Relaxed structures from a DFT study of these cases:
- Ge in place of one Pd atom in the top plane of the Pd(111) surface
- Ge in place of one Pd atom 2.3 Å below the Pd(111) surface
- Ge in place of one Pd atom 4.5 Å below the Pd(111) surface

They can include metastable forms, forms that only their symmetry keeps from distorting, and reference structures, such as a clean host or a free molecule. Many lattices were held, and may come from another functional. Learned potentials proposed many of the starting structures, and made any amorphous part.

A slab (1 Ge and 53 Pd atoms), relaxed in rev-vdW-DF2 with the first 18 atoms held:
54
Lattice="8.2915 0 0 -4.1457 7.1806 0 0 0 24.8" pbc="T T F"
Pd 0 1.596 5.5
Pd 2.764 1.596 5.5
Pd 5.528 1.596 5.5
Pd -1.382 3.989 5.5
Pd 1.382 3.989 5.5
Pd 4.146 3.989 5.5
Pd -2.764 6.383 5.5
Pd 0 6.383 5.5
Pd 2.764 6.383 5.5
Pd 1.382 0.798 7.757
Pd 4.146 0.798 7.757
Pd 6.91 0.798 7.757
Pd 0 3.191 7.757
Pd 2.764 3.191 7.757
Pd 5.528 3.191 7.757
Pd -1.382 5.585 7.757
Pd 1.382 5.585 7.757
Pd 4.146 5.585 7.757
Pd 0 0 10.007
Pd 2.763 0.001 10.005
Pd 5.528 0.001 10.005
Pd 1.382 2.393 10.005
Pd 4.146 2.394 10.009
Pd 6.909 2.393 10.005
Pd 0.001 4.787 9.987
Pd 2.765 4.787 10.005
Pd 5.527 4.787 10.005
Pd 0.001 1.599 12.259
Pd 2.765 1.596 12.265
Pd 5.528 1.596 12.264
Pd -1.377 3.991 12.251
Pd 1.38 3.991 12.251
Pd 4.147 3.989 12.265
Pd -2.76 6.382 12.259
Pd 0.001 6.379 12.251
Pd 2.762 6.382 12.259
Pd 1.378 0.795 14.507
Pd 4.148 0.797 14.521
Pd 6.917 0.795 14.507
Pd 0.002 3.19 14.519
Pd 2.764 3.192 14.522
Pd 5.53 3.192 14.522
Pd -1.382 5.586 14.519
Pd 1.386 5.586 14.519
Pd 4.148 5.592 14.507
Ge 4.148 2.394 16.575
Pd 0.003 0.001 16.75
Pd 2.782 0.032 16.788
Pd 5.515 0.031 16.787
Pd 1.418 2.393 16.788
Pd 6.879 2.393 16.788
Pd 0.003 4.789 16.769
Pd 2.786 4.759 16.788
Pd 5.513 4.76 16.788

A slab (1 Ge and 53 Pd atoms), relaxed in rev-vdW-DF2 with the first 18 atoms held:
54
Lattice="8.2915 0 0 -4.1457 7.1806 0 0 0 24.8" pbc="T T F"
Pd 0 1.596 5.5
Pd 2.764 1.596 5.5
Pd 5.528 1.596 5.5
Pd -1.382 3.989 5.5
Pd 1.382 3.989 5.5
Pd 4.146 3.989 5.5
Pd -2.764 6.383 5.5
Pd 0 6.383 5.5
Pd 2.764 6.383 5.5
Pd 1.382 0.798 7.757
Pd 4.146 0.798 7.757
Pd 6.91 0.798 7.757
Pd 0 3.191 7.757
Pd 2.764 3.191 7.757
Pd 5.528 3.191 7.757
Pd -1.382 5.585 7.757
Pd 1.382 5.585 7.757
Pd 4.146 5.585 7.757
Pd -0.001 0.002 9.996
Pd 2.766 0.001 10.008
Pd 5.524 0.001 10.008
Pd 1.382 2.392 10.006
Pd 4.145 2.39 10.008
Pd 6.908 2.393 10.006
Pd -2.763 4.785 9.996
Pd -0.001 4.787 10.006
Pd 2.761 4.785 9.996
Pd 4.142 3.991 12.24
Pd -2.771 6.379 12.24
Pd 2.764 6.378 12.24
Pd -0.004 1.594 12.258
Pd 2.778 1.584 12.279
Pd 5.506 1.583 12.278
Pd -1.386 3.986 12.257
Pd 1.377 3.987 12.257
Pd -0.004 6.4 12.279
Pd 1.401 0.795 14.495
Pd 6.88 0.795 14.495
Pd -0.005 3.189 14.51
Pd 2.771 3.169 14.495
Pd 5.51 3.168 14.495
Pd -1.375 5.604 14.495
Pd 1.365 5.604 14.495
Pd 4.141 5.583 14.477
Ge 4.137 0.795 14.584
Pd 2.774 0.006 16.739
Pd 5.506 0.007 16.737
Pd 4.14 2.372 16.737
Pd 2.759 4.785 16.736
Pd 5.522 4.785 16.736
Pd 4.14 7.178 16.736
Pd 1.374 2.393 16.773
Pd 6.907 2.392 16.772
Pd -0.005 4.781 16.772

A slab (1 Ge and 53 Pd atoms), relaxed in rev-vdW-DF2 with the first 18 atoms held:
54
Lattice="8.2915 0 0 -4.1457 7.1806 0 0 0 24.8" pbc="T T F"
Pd 0 1.596 5.5
Pd 2.764 1.596 5.5
Pd 5.528 1.596 5.5
Pd -1.382 3.989 5.5
Pd 1.382 3.989 5.5
Pd 4.146 3.989 5.5
Pd -2.764 6.383 5.5
Pd 0 6.383 5.5
Pd 2.764 6.383 5.5
Pd 1.382 0.798 7.757
Pd 4.146 0.798 7.757
Pd 6.91 0.798 7.757
Pd 0 3.191 7.757
Pd 2.764 3.191 7.757
Pd 5.528 3.191 7.757
Pd -1.382 5.585 7.757
Pd 1.382 5.585 7.757
Pd 4.146 5.585 7.757
Pd 1.381 2.392 10.007
Pd 4.145 2.395 9.994
Pd 6.908 2.392 10.007
Pd -0.001 4.802 10.022
Pd 2.766 4.783 9.994
Pd 5.524 4.784 9.994
Pd -1.369 7.171 10.022
Pd 1.367 7.171 10.021
Pd 4.144 7.178 10.007
Pd 2.771 1.573 12.249
Pd 5.517 1.572 12.249
Pd -1.372 4.002 12.249
Pd 1.368 4.002 12.249
Pd 4.144 3.985 12.239
Pd -2.745 6.38 12.249
Pd 2.741 6.38 12.249
Pd -0.002 1.591 12.255
Ge -0.003 6.379 12.261
Pd 1.374 0.796 14.505
Pd 4.144 0.779 14.467
Pd 6.914 0.796 14.506
Pd -0.002 3.179 14.506
Pd 2.762 3.186 14.487
Pd 5.526 3.186 14.488
Pd -1.372 5.587 14.466
Pd 1.367 5.587 14.467
Pd 4.144 5.579 14.487
Pd -0.002 4.786 16.744
Pd -1.38 7.175 16.743
Pd 1.376 7.174 16.744
Pd 1.383 2.39 16.764
Pd 4.144 2.394 16.751
Pd 6.904 2.39 16.765
Pd 2.765 4.781 16.75
Pd 5.523 4.781 16.751
Pd 4.144 7.172 16.764
